Relaxed structures from a DFT study of a vacancy of W in free-standing monolayer WSe2 (2H) under 4% biaxial tension

They can include metastable forms and reference structures, such as a clean host or a free molecule. Learned potentials proposed many of the starting structures, and made any amorphous part.

A slab (Se72W35, charge -2, net moment 4 μB), relaxed in r2SCAN+rVV10:
107
Lattice="20.5869 0 0 -10.2934 17.8287 0 0 0 19" pbc="T T F"
Se 17.216 1.945 7.91
Se 3.393 1.977 7.909
Se 6.861 1.977 7.886
Se 10.3 1.98 7.882
Se 13.74 1.973 7.884
Se 0.023 2.154 7.881
Se 8.582 4.949 7.883
Se 12.017 4.946 7.883
Se 15.454 4.941 7.884
Se -1.719 5.034 7.874
Se 5.148 4.953 7.882
Se 1.731 5.051 7.869
Se -3.433 7.947 7.875
Se 6.865 7.921 7.882
Se 10.297 7.921 7.883
Se 13.728 7.917 7.882
Se -0.001 7.965 7.874
Se 3.434 7.952 7.875
Se -5.133 10.882 7.876
Se -1.713 10.901 7.874
Se 1.704 10.901 7.874
Se 5.123 10.878 7.875
Se 8.577 10.892 7.882
Se 12.011 10.897 7.886
Se -6.796 13.823 7.852
Se 3.393 13.845 7.874
Se 6.784 13.802 7.869
Se -3.406 13.851 7.879
Se -0.005 13.859 7.874
Se 10.277 13.9 7.909
Se 8.44 16.73 7.88
Se -5.076 16.801 7.853
Se -1.699 16.831 7.876
Se 1.694 16.826 7.875
Se 5.075 16.799 7.874
Se -8.553 16.823 8.026
W 5.14 2.971 9.5
W 8.582 2.966 9.5
W 12.019 2.964 9.5
W 15.468 2.954 9.5
W -1.679 3.078 9.5
W 1.695 3.108 9.5
W 6.864 5.942 9.5
W 10.299 5.938 9.5
W 13.735 5.936 9.5
W -3.439 5.985 9.5
W 0.005 6.01 9.5
W 3.448 5.993 9.5
W -5.143 8.916 9.5
W -1.717 8.936 9.5
W 1.714 8.937 9.5
W 5.143 8.916 9.5
W 8.579 8.912 9.5
W 12.014 8.912 9.5
W 6.826 11.844 9.5
W -6.834 11.868 9.5
W -3.42 11.874 9.5
W -0.005 11.887 9.5
W 3.409 11.874 9.5
W 10.289 11.89 9.5
W -8.464 14.757 9.5
W -5.111 14.835 9.5
W 1.695 14.846 9.5
W 5.09 14.817 9.5
W 8.45 14.806 9.5
W -1.701 14.851 9.5
W 6.789 17.742 9.5
W -6.719 17.779 9.5
W -3.402 17.811 9.5
W 0 17.822 9.5
W 3.39 17.812 9.5
Se -8.553 16.822 10.975
Se 17.216 1.944 11.089
Se 3.394 1.978 11.092
Se 6.861 1.977 11.114
Se 10.3 1.979 11.118
Se 13.74 1.973 11.116
Se 0.023 2.153 11.118
Se 8.582 4.949 11.117
Se 12.017 4.946 11.117
Se 15.454 4.941 11.116
Se -1.719 5.033 11.126
Se 5.148 4.953 11.118
Se 1.731 5.051 11.131
Se -3.433 7.947 11.125
Se 6.865 7.921 11.119
Se 10.298 7.921 11.117
Se 13.728 7.917 11.118
Se -0.001 7.965 11.127
Se 3.434 7.951 11.126
Se -5.133 10.883 11.124
Se -1.713 10.901 11.126
Se 1.704 10.901 11.126
Se 5.123 10.878 11.126
Se 8.577 10.893 11.118
Se 12.011 10.897 11.114
Se -6.796 13.823 11.148
Se 3.394 13.845 11.127
Se 6.784 13.803 11.131
Se -3.406 13.851 11.121
Se -0.005 13.86 11.126
Se 10.277 13.9 11.091
Se 8.44 16.731 11.12
Se -5.076 16.801 11.148
Se -1.698 16.831 11.124
Se 1.694 16.826 11.125
Se 5.075 16.799 11.125

A slab (Se72W35, charge -2, net moment 2 μB), relaxed in r2SCAN+rVV10:
107
Lattice="20.5869 0 0 -10.2934 17.8287 0 0 0 19" pbc="T T F"
Se 6.81 13.82 7.837
Se 5.065 16.795 7.822
Se 3.37 1.938 7.91
Se 6.841 1.97 7.884
Se 10.281 1.977 7.881
Se 13.722 1.975 7.89
Se 17.19 2.001 7.912
Se -0.041 2.183 7.887
Se 5.127 4.937 7.884
Se 8.564 4.941 7.884
Se 12.001 4.945 7.884
Se 1.718 5.039 7.877
Se 15.434 4.961 7.88
Se -1.737 5.085 7.864
Se 3.431 7.95 7.875
Se 6.853 7.91 7.882
Se 10.285 7.912 7.882
Se 13.722 7.918 7.883
Se -3.435 7.963 7.874
Se 0.003 7.977 7.871
Se -5.119 10.877 7.87
Se -1.702 10.908 7.875
Se 1.715 10.907 7.874
Se 5.131 10.88 7.872
Se 8.567 10.885 7.894
Se 12.019 10.874 7.883
Se -6.785 13.793 7.871
Se -3.395 13.847 7.873
Se 10.327 13.842 7.886
Se 0.007 13.864 7.873
Se 3.419 13.855 7.89
Se -8.455 16.716 7.897
Se -5.086 16.8 7.878
Se -1.7 16.825 7.875
Se 1.694 16.832 7.875
Se 8.755 16.938 8.334
W 5.115 2.951 9.501
W 8.563 2.96 9.501
W 11.997 2.962 9.5
W 15.441 2.985 9.5
W 1.69 3.08 9.502
W -1.679 3.151 9.5
W 6.845 5.929 9.501
W 10.282 5.933 9.501
W 13.72 5.94 9.501
W -3.455 6.007 9.501
W -0.01 6.028 9.501
W 3.437 5.99 9.501
W -5.143 8.92 9.501
W -1.712 8.946 9.5
W 1.717 8.943 9.5
W 5.141 8.918 9.501
W 8.568 8.897 9.501
W 12.006 8.899 9.501
W -6.816 11.835 9.501
W -3.41 11.876 9.5
W 0.008 11.894 9.5
W 3.426 11.869 9.5
W 6.817 11.876 9.5
W 10.307 11.869 9.501
W 8.498 14.644 9.5
W -8.472 14.766 9.5
W -5.093 14.815 9.501
W -1.695 14.845 9.5
W 5.141 14.85 9.5
W 1.701 14.856 9.5
W -6.81 17.736 9.502
W -3.396 17.81 9.5
W -0.004 17.823 9.5
W 3.407 17.798 9.5
W 6.614 17.806 9.5
Se 8.756 16.938 10.665
Se 3.37 1.939 11.093
Se 6.842 1.97 11.117
Se 10.282 1.977 11.12
Se 13.722 1.974 11.11
Se 17.19 2.001 11.088
Se -0.041 2.185 11.116
Se 5.127 4.938 11.117
Se 8.564 4.941 11.117
Se 12.001 4.945 11.117
Se 1.718 5.04 11.125
Se 15.434 4.961 11.121
Se -1.737 5.084 11.137
Se 3.431 7.95 11.126
Se 6.853 7.91 11.119
Se 10.285 7.912 11.119
Se 13.723 7.918 11.119
Se -3.435 7.963 11.127
Se 0.003 7.978 11.129
Se -5.119 10.877 11.131
Se -1.702 10.908 11.126
Se 1.715 10.907 11.127
Se 5.131 10.88 11.129
Se 8.567 10.885 11.108
Se 12.019 10.874 11.118
Se -6.785 13.793 11.129
Se -3.395 13.847 11.127
Se 10.327 13.842 11.115
Se 0.007 13.864 11.127
Se 3.419 13.855 11.111
Se -8.453 16.715 11.106
Se -5.085 16.8 11.123
Se -1.7 16.825 11.125
Se 1.694 16.832 11.125
Se 6.81 13.821 11.164
Se 5.065 16.795 11.178

A slab (Se72W35, charge -2, net moment 2 μB), relaxed in HSE06:
107
Lattice="20.5122 0 0 -10.2561 17.7641 0 0 0 19" pbc="T T F"
Se 3.359 1.939 7.926
Se 17.154 1.939 7.927
Se 6.831 1.973 7.886
Se 10.257 1.976 7.885
Se 13.682 1.973 7.887
Se -0.001 2.201 7.88
Se 5.124 4.929 7.886
Se 8.546 4.934 7.886
Se 11.967 4.934 7.886
Se 15.389 4.928 7.887
Se -1.724 5.048 7.874
Se 1.724 5.046 7.874
Se -3.423 7.925 7.877
Se 0 7.946 7.874
Se 3.423 7.925 7.876
Se 6.839 7.894 7.886
Se 10.257 7.896 7.886
Se 13.673 7.894 7.886
Se -5.104 10.837 7.877
Se 5.104 10.837 7.876
Se -1.7 10.861 7.876
Se 1.701 10.861 7.876
Se 8.55 10.862 7.886
Se 11.963 10.862 7.886
Se -6.747 13.748 7.874
Se 6.747 13.747 7.874
Se -3.375 13.791 7.874
Se 0 13.806 7.876
Se 3.375 13.791 7.874
Se 10.256 13.884 7.925
Se -8.349 16.662 7.877
Se -5.024 16.734 7.873
Se 5.024 16.733 7.874
Se 8.346 16.661 7.875
Se -1.681 16.766 7.876
Se 1.682 16.766 7.877
W 5.113 2.952 9.499
W 8.544 2.959 9.499
W 11.969 2.959 9.5
W 15.4 2.952 9.5
W -1.665 3.108 9.5
W 1.668 3.107 9.502
W 6.835 5.919 9.499
W 10.256 5.921 9.5
W 13.678 5.92 9.5
W -3.438 5.975 9.501
W 0 6.008 9.501
W 3.439 5.976 9.5
W -5.123 8.885 9.5
W -1.709 8.907 9.5
W 1.709 8.907 9.5
W 5.123 8.885 9.5
W 8.547 8.885 9.5
W 11.966 8.885 9.5
W -6.8 11.799 9.5
W -3.397 11.831 9.5
W 0 11.843 9.5
W 3.397 11.831 9.5
W 6.801 11.798 9.5
W 10.256 11.86 9.5
W -8.4 14.767 9.498
W -5.054 14.761 9.5
W -1.688 14.791 9.5
W 1.688 14.79 9.5
W 5.054 14.76 9.5
W 8.4 14.766 9.5
W -6.732 17.654 9.5
W 6.733 17.653 9.5
W -3.362 17.754 9.499
W 0 17.759 9.5
W 3.362 17.754 9.5
Se 3.361 1.939 11.074
Se 17.154 1.939 11.074
Se 6.831 1.973 11.113
Se 10.256 1.976 11.114
Se 13.682 1.973 11.114
Se 0.001 2.206 11.125
Se 5.124 4.929 11.113
Se 8.546 4.934 11.113
Se 11.967 4.934 11.114
Se 15.389 4.928 11.114
Se -1.724 5.047 11.127
Se 1.725 5.048 11.126
Se -3.423 7.926 11.124
Se 0 7.946 11.127
Se 3.423 7.925 11.123
Se 6.839 7.894 11.114
Se 10.256 7.896 11.114
Se 13.673 7.894 11.115
Se -5.104 10.838 11.124
Se 5.104 10.837 11.124
Se -1.701 10.861 11.124
Se 1.701 10.861 11.124
Se 8.55 10.862 11.113
Se 11.963 10.862 11.114
Se -6.748 13.749 11.125
Se 6.748 13.747 11.126
Se -3.375 13.791 11.126
Se 0 13.807 11.124
Se 3.375 13.791 11.127
Se 10.257 13.884 11.074
Se -8.348 16.664 11.121
Se -5.023 16.734 11.126
Se 5.024 16.733 11.127
Se 8.35 16.663 11.122
Se -1.682 16.766 11.123
Se 1.681 16.766 11.123

A slab (Se72W35, charge -2), relaxed in HSE06:
107
Lattice="20.5122 0 0 -10.2561 17.7641 0 0 0 19" pbc="T T F"
Se 17.2 1.913 7.95
Se 3.389 1.965 7.909
Se 6.842 1.97 7.887
Se 10.262 1.972 7.888
Se 13.698 1.969 7.886
Se -0.007 2.206 7.881
Se 5.132 4.93 7.891
Se 8.553 4.932 7.886
Se 11.977 4.928 7.889
Se 15.401 4.917 7.887
Se 1.728 5.024 7.888
Se -1.717 5.069 7.864
Se -3.423 7.93 7.881
Se 0.004 7.949 7.875
Se 3.425 7.922 7.876
Se 6.843 7.891 7.886
Se 10.261 7.89 7.885
Se 13.68 7.89 7.887
Se -5.111 10.849 7.876
Se 5.107 10.836 7.876
Se -1.707 10.867 7.878
Se 1.699 10.861 7.878
Se 8.552 10.853 7.889
Se 11.972 10.852 7.884
Se -6.784 13.772 7.882
Se -3.396 13.803 7.876
Se -0.009 13.808 7.877
Se 3.373 13.786 7.874
Se 6.765 13.752 7.883
Se 10.251 13.843 7.9
Se -8.435 16.714 7.909
Se 5.009 16.717 7.861
Se 8.333 16.656 7.863
Se -5.064 16.754 7.884
Se -1.695 16.766 7.877
Se 1.676 16.763 7.88
W 5.128 2.948 9.503
W 15.418 2.941 9.5
W 8.551 2.959 9.502
W 11.98 2.951 9.501
W -1.608 3.144 9.499
W 1.732 3.07 9.509
W 6.844 5.919 9.501
W 10.264 5.917 9.501
W 13.69 5.913 9.501
W -3.432 5.973 9.501
W -0.003 6.009 9.502
W 3.44 5.975 9.501
W -5.125 8.893 9.501
W -1.707 8.913 9.501
W 1.713 8.906 9.501
W 5.126 8.883 9.501
W 8.552 8.877 9.5
W 11.969 8.878 9.5
W -6.807 11.807 9.5
W -3.406 11.84 9.501
W -0.005 11.845 9.501
W 3.399 11.828 9.5
W 6.801 11.798 9.5
W 10.267 11.848 9.499
W 8.465 14.729 9.493
W -8.464 14.791 9.499
W -5.08 14.775 9.501
W -1.701 14.793 9.501
W 1.684 14.786 9.5
W 5.051 14.762 9.499
W 6.73 17.585 9.499
W -6.785 17.696 9.504
W 3.368 17.75 9.499
W -3.373 17.755 9.502
W -0.008 17.756 9.501
Se 17.201 1.912 11.049
Se 3.392 1.964 11.101
Se 6.843 1.969 11.118
Se 10.263 1.972 11.114
Se 13.699 1.968 11.113
Se -0.002 2.221 11.137
Se 5.133 4.931 11.113
Se 8.554 4.932 11.116
Se 11.977 4.927 11.113
Se 15.401 4.916 11.114
Se 1.729 5.03 11.118
Se -1.716 5.067 11.139
Se -3.423 7.931 11.121
Se 0.004 7.95 11.127
Se 3.425 7.923 11.126
Se 6.843 7.892 11.115
Se 10.261 7.89 11.116
Se 13.679 7.89 11.114
Se -5.111 10.849 11.125
Se 5.108 10.837 11.125
Se -1.707 10.868 11.124
Se 1.7 10.862 11.123
Se 8.553 10.854 11.111
Se 11.971 10.853 11.115
Se -6.786 13.772 11.118
Se -3.396 13.803 11.126
Se -0.009 13.808 11.124
Se 3.375 13.786 11.126
Se 6.769 13.756 11.112
Se 10.248 13.846 11.093
Se -8.433 16.71 11.097
Se 5.009 16.717 11.136
Se 8.344 16.668 11.117
Se -5.063 16.752 11.121
Se -1.694 16.765 11.125
Se 1.677 16.763 11.12

A slab (Se72W35, charge -2, net moment 4 μB), relaxed in HSE06:
107
Lattice="20.5122 0 0 -10.2561 17.7641 0 0 0 19" pbc="T T F"
Se -6.757 13.765 7.849
Se -5.043 16.734 7.849
Se 17.15 1.941 7.914
Se 3.377 1.975 7.918
Se 6.837 1.969 7.89
Se 10.262 1.973 7.885
Se 13.688 1.968 7.887
Se 0.022 2.175 7.877
Se 5.131 4.937 7.886
Se 8.551 4.931 7.887
Se 11.973 4.93 7.886
Se 15.396 4.927 7.887
Se -1.714 5.024 7.877
Se 1.726 5.045 7.87
Se -3.419 7.921 7.877
Se 0 7.941 7.875
Se 3.423 7.926 7.877
Se 6.841 7.893 7.885
Se 10.261 7.893 7.886
Se 13.678 7.89 7.885
Se -5.109 10.841 7.878
Se 5.104 10.837 7.877
Se -1.704 10.862 7.876
Se 1.699 10.862 7.876
Se 8.546 10.852 7.886
Se 11.97 10.858 7.89
Se 6.75 13.747 7.87
Se -3.387 13.798 7.883
Se -0.002 13.808 7.876
Se 3.379 13.794 7.875
Se 10.235 13.852 7.918
Se 5.049 16.737 7.877
Se 8.384 16.657 7.877
Se -1.687 16.768 7.878
Se 1.687 16.765 7.877
Se -8.527 16.766 8.065
W 15.408 2.947 9.499
W 5.125 2.964 9.5
W 8.551 2.956 9.5
W 11.974 2.956 9.499
W -1.68 3.078 9.499
W 1.683 3.115 9.5
W 6.84 5.922 9.5
W 10.262 5.918 9.5
W 13.683 5.916 9.5
W -3.428 5.969 9.5
W 0.007 5.997 9.499
W 3.438 5.976 9.5
W -5.122 8.884 9.5
W -1.709 8.906 9.5
W 1.709 8.907 9.5
W 5.125 8.884 9.5
W 8.548 8.879 9.5
W 11.972 8.88 9.5
W -6.801 11.822 9.5
W -3.403 11.829 9.5
W -0.003 11.844 9.5
W 3.397 11.83 9.5
W 6.799 11.799 9.5
W 10.252 11.844 9.5
W -8.412 14.68 9.5
W 8.401 14.749 9.5
W -5.084 14.778 9.5
W -1.69 14.796 9.5
W 1.689 14.792 9.499
W 5.066 14.76 9.499
W -6.664 17.709 9.5
W -3.383 17.743 9.5
W 3.373 17.748 9.499
W 6.751 17.68 9.499
W 0.001 17.758 9.5
Se -8.526 16.765 10.935
Se 17.15 1.941 11.084
Se 3.377 1.975 11.082
Se 6.838 1.969 11.11
Se 10.262 1.973 11.114
Se 13.688 1.968 11.111
Se 0.023 2.174 11.121
Se 5.131 4.937 11.114
Se 8.551 4.932 11.113
Se 11.973 4.93 11.114
Se 15.396 4.926 11.112
Se -1.714 5.023 11.122
Se 1.726 5.045 11.129
Se -3.419 7.92 11.122
Se 0 7.941 11.124
Se 3.423 7.926 11.123
Se 6.841 7.893 11.115
Se 10.261 7.893 11.113
Se 13.678 7.89 11.114
Se -5.109 10.841 11.121
Se 5.103 10.837 11.123
Se -1.704 10.862 11.123
Se 1.699 10.862 11.123
Se 8.546 10.852 11.114
Se 11.97 10.858 11.11
Se 6.75 13.747 11.13
Se -3.387 13.798 11.117
Se -0.002 13.809 11.123
Se 3.379 13.794 11.124
Se 10.234 13.852 11.082
Se 5.049 16.737 11.121
Se 8.384 16.658 11.121
Se -1.687 16.768 11.121
Se 1.687 16.765 11.122
Se -6.757 13.765 11.151
Se -5.043 16.733 11.151

A slab (Se72W35, charge -2), relaxed in HSE06:
107
Lattice="20.5122 0 0 -10.2561 17.7641 0 0 0 19" pbc="T T F"
Se 3.35 1.927 7.934
Se 17.152 1.93 7.928
Se 6.825 1.972 7.887
Se 10.255 1.974 7.884
Se 13.685 1.974 7.887
Se 0.001 2.199 7.885
Se 5.12 4.926 7.885
Se 8.544 4.93 7.887
Se 11.967 4.931 7.886
Se 15.391 4.929 7.884
Se -1.723 5.054 7.872
Se 1.723 5.058 7.87
Se -3.422 7.93 7.876
Se 3.424 7.93 7.878
Se 6.838 7.89 7.886
Se 10.256 7.891 7.884
Se 13.675 7.891 7.886
Se 0.001 7.954 7.872
Se -5.105 10.84 7.875
Se 5.108 10.841 7.874
Se -1.7 10.866 7.876
Se 1.703 10.867 7.876
Se 8.549 10.854 7.887
Se 11.966 10.854 7.886
Se -6.759 13.752 7.879
Se -3.377 13.793 7.874
Se 0.002 13.81 7.875
Se 3.381 13.794 7.874
Se 6.762 13.754 7.878
Se 10.253 13.859 7.913
Se -8.358 16.666 7.879
Se -5.024 16.73 7.87
Se 5.03 16.734 7.871
Se 8.359 16.666 7.875
Se -1.682 16.767 7.878
Se 1.685 16.767 7.876
W 5.109 2.952 9.5
W 8.543 2.954 9.5
W 11.967 2.956 9.499
W 15.402 2.954 9.499
W -1.668 3.114 9.5
W 1.654 3.122 9.5
W 6.831 5.916 9.5
W 10.256 5.918 9.499
W 13.68 5.915 9.499
W -3.44 5.98 9.499
W 0.002 6.018 9.5
W 3.439 5.978 9.5
W -5.123 8.889 9.499
W -1.708 8.912 9.499
W 1.709 8.913 9.499
W 5.126 8.89 9.5
W 8.547 8.878 9.5
W 11.964 8.879 9.5
W -6.801 11.796 9.5
W -3.4 11.833 9.5
W 0.002 11.849 9.499
W 3.402 11.833 9.499
W 6.803 11.799 9.5
W 10.258 11.852 9.5
W -8.432 14.752 9.5
W -5.056 14.765 9.5
W -1.688 14.791 9.5
W 1.691 14.793 9.499
W 5.062 14.766 9.499
W 8.433 14.755 9.499
W -6.738 17.63 9.501
W 6.741 17.645 9.499
W -3.367 17.753 9.5
W 0.002 17.761 9.499
W 3.369 17.753 9.499
Se 3.35 1.928 11.066
Se 17.151 1.93 11.071
Se 6.825 1.973 11.113
Se 10.256 1.974 11.115
Se 13.685 1.974 11.111
Se 0 2.2 11.116
Se 5.12 4.926 11.115
Se 8.544 4.93 11.112
Se 11.967 4.93 11.113
Se 15.391 4.929 11.114
Se -1.723 5.054 11.127
Se 1.723 5.058 11.13
Se -3.422 7.93 11.122
Se 3.424 7.93 11.121
Se 6.838 7.891 11.114
Se 10.256 7.891 11.115
Se 13.675 7.891 11.112
Se 0.001 7.954 11.127
Se -5.105 10.84 11.125
Se 5.108 10.841 11.125
Se -1.7 10.866 11.122
Se 1.703 10.867 11.123
Se 8.549 10.854 11.112
Se 11.966 10.854 11.113
Se -6.759 13.752 11.121
Se -3.377 13.793 11.126
Se 0.002 13.81 11.124
Se 3.381 13.795 11.125
Se 6.762 13.754 11.121
Se 10.253 13.859 11.086
Se -8.358 16.667 11.121
Se -5.023 16.73 11.13
Se 5.03 16.734 11.127
Se 8.359 16.666 11.124
Se -1.682 16.767 11.121
Se 1.685 16.767 11.122

A slab (Se72W35, charge +1, net moment 1 μB), relaxed in HSE06:
107
Lattice="20.5122 0 0 -10.2561 17.7641 0 0 0 19" pbc="T T F"
Se -6.743 13.748 7.834
Se 6.719 13.709 7.835
Se 8.371 16.605 7.838
Se 5.053 16.74 7.85
Se 17.136 1.94 7.917
Se 6.834 1.986 7.9
Se 10.259 1.983 7.875
Se 13.682 1.984 7.869
Se 5.135 4.93 7.89
Se 8.551 4.933 7.885
Se 11.971 4.935 7.882
Se 15.392 4.934 7.891
Se 1.714 5.007 7.897
Se -1.727 5.062 7.885
Se -3.425 7.914 7.891
Se -0.003 7.936 7.886
Se 3.422 7.916 7.881
Se 6.841 7.887 7.88
Se 10.259 7.886 7.879
Se 13.678 7.883 7.88
Se -5.112 10.83 7.876
Se 5.105 10.83 7.873
Se 8.539 10.836 7.865
Se 11.966 10.837 7.87
Se -1.709 10.857 7.878
Se 1.695 10.858 7.876
Se -3.392 13.801 7.883
Se -0.01 13.809 7.87
Se 3.371 13.789 7.86
Se 10.275 13.829 7.861
Se -5.029 16.747 7.858
Se -1.693 16.779 7.878
Se 1.678 16.771 7.863
Se 3.37 1.963 7.967
Se -0.038 2.147 7.952
Se -8.427 16.733 8.02
W 8.394 14.743 9.397
W 10.255 0.008 9.494
W 5.129 2.972 9.528
W 8.558 2.96 9.505
W 11.97 2.958 9.495
W 15.394 2.955 9.499
W -1.681 3.108 9.472
W 6.842 5.922 9.505
W 10.26 5.919 9.5
W 13.679 5.918 9.505
W -3.439 5.959 9.523
W 0.003 5.994 9.521
W 3.446 5.962 9.507
W -1.713 8.905 9.511
W 1.709 8.904 9.506
W 5.131 8.88 9.5
W 8.548 8.878 9.495
W 11.971 8.872 9.495
W 15.377 8.878 9.506
W -6.819 11.815 9.489
W -3.41 11.828 9.501
W -0.008 11.847 9.5
W 3.399 11.832 9.494
W 6.816 11.798 9.493
W 10.246 11.836 9.472
W -8.394 14.682 9.479
W -5.099 14.786 9.5
W -1.693 14.803 9.499
W 1.687 14.795 9.489
W 5.067 14.764 9.478
W -6.656 17.691 9.521
W 6.724 17.665 9.527
W -3.386 17.762 9.511
W 3.376 17.762 9.476
W 1.686 3.123 9.602
Se 10.241 13.863 11.032
Se -8.45 16.696 10.979
Se 8.377 16.723 11.047
Se 3.416 1.95 11.138
Se 6.854 1.983 11.13
Se 10.268 1.977 11.12
Se 13.679 1.967 11.108
Se 17.144 1.954 11.082
Se 8.556 4.936 11.121
Se 11.967 4.929 11.117
Se 15.379 4.923 11.13
Se -1.715 5.018 11.149
Se 5.141 4.95 11.135
Se -3.429 7.924 11.136
Se 0 7.949 11.139
Se 3.429 7.928 11.127
Se 6.846 7.896 11.12
Se 10.26 7.892 11.115
Se 13.668 7.888 11.125
Se -5.122 10.84 11.122
Se 5.111 10.842 11.119
Se -1.708 10.867 11.13
Se 1.7 10.867 11.124
Se 8.554 10.852 11.11
Se 11.952 10.852 11.1
Se -6.762 13.745 11.142
Se -3.392 13.801 11.117
Se -0.001 13.815 11.122
Se 3.382 13.799 11.113
Se 6.777 13.776 11.102
Se 5.009 16.729 11.113
Se -1.679 16.776 11.124
Se 1.69 16.773 11.108
Se 0.061 2.21 11.16
Se 1.742 5.09 11.165
Se -5.022 16.729 11.166

A slab (Se72W35), relaxed in HSE06:
107
Lattice="20.5122 0 0 -10.2561 17.7641 0 0 0 19" pbc="T T F"
Se 17.129 1.928 7.92
Se 3.36 1.965 7.923
Se 6.836 1.974 7.891
Se 10.253 1.98 7.882
Se 13.677 1.983 7.875
Se -0.064 2.179 7.892
Se 5.134 4.928 7.876
Se 8.549 4.934 7.884
Se 11.966 4.938 7.884
Se 15.385 4.935 7.89
Se 1.71 5.015 7.87
Se -1.737 5.074 7.869
Se -3.426 7.918 7.884
Se -0.002 7.942 7.874
Se 3.426 7.924 7.871
Se 6.843 7.895 7.881
Se 10.254 7.895 7.884
Se 13.672 7.891 7.883
Se -5.107 10.835 7.873
Se 5.112 10.839 7.882
Se -1.702 10.858 7.876
Se 1.703 10.862 7.875
Se 8.547 10.858 7.889
Se 11.957 10.855 7.876
Se 6.731 13.723 7.867
Se -6.767 13.775 7.871
Se -3.377 13.795 7.875
Se -0.003 13.809 7.876
Se 3.378 13.792 7.873
Se 10.279 13.873 7.922
Se 8.398 16.619 7.889
Se -8.337 16.73 7.895
Se -4.995 16.732 7.87
Se 5.055 16.738 7.868
Se -1.687 16.773 7.884
Se 1.679 16.77 7.871
W -1.678 3.113 9.443
W 8.398 14.755 9.444
W -6.72 17.661 9.448
W 6.885 -0.002 9.516
W 10.256 0.003 9.5
W 13.627 -0.002 9.485
W 5.12 2.957 9.501
W 8.547 2.961 9.504
W 11.965 2.961 9.497
W 15.392 2.957 9.499
W 6.837 5.922 9.497
W 10.256 5.922 9.5
W 13.675 5.922 9.503
W -3.441 5.964 9.515
W 0 5.996 9.5
W 3.441 5.964 9.485
W -1.711 8.903 9.503
W 1.711 8.903 9.497
W 5.13 8.881 9.499
W 8.547 8.883 9.502
W 11.965 8.883 9.498
W 15.382 8.881 9.501
W -6.812 11.803 9.487
W -3.401 11.831 9.499
W 0 11.843 9.5
W 3.401 11.831 9.502
W 6.812 11.803 9.513
W 10.256 11.852 9.5
W -5.063 14.766 9.502
W -1.69 14.794 9.503
W 1.69 14.794 9.497
W 5.063 14.766 9.499
W 1.678 3.113 9.557
W -8.398 14.755 9.556
W 6.72 17.661 9.553
Se 3.383 1.928 11.08
Se 6.835 1.983 11.125
Se 10.259 1.98 11.119
Se 13.676 1.973 11.11
Se 17.151 1.965 11.077
Se 0.063 2.179 11.108
Se 5.127 4.935 11.11
Se 8.546 4.938 11.117
Se 11.963 4.934 11.117
Se 15.378 4.928 11.125
Se -1.711 5.015 11.131
Se 1.737 5.074 11.132
Se -3.426 7.924 11.13
Se 0.002 7.942 11.126
Se 3.426 7.918 11.116
Se 6.841 7.892 11.118
Se 10.258 7.895 11.117
Se 13.669 7.895 11.119
Se -5.112 10.839 11.118
Se 5.107 10.835 11.128
Se -1.703 10.862 11.125
Se 1.702 10.858 11.124
Se 8.555 10.855 11.124
Se 11.965 10.858 11.111
Se -6.731 13.724 11.133
Se -3.378 13.792 11.127
Se 0.002 13.809 11.125
Se 3.377 13.795 11.125
Se 6.767 13.774 11.13
Se 10.233 13.872 11.078
Se -8.399 16.618 11.111
Se -5.056 16.738 11.132
Se 4.995 16.732 11.13
Se 8.336 16.73 11.105
Se -1.68 16.77 11.129
Se 1.687 16.772 11.117
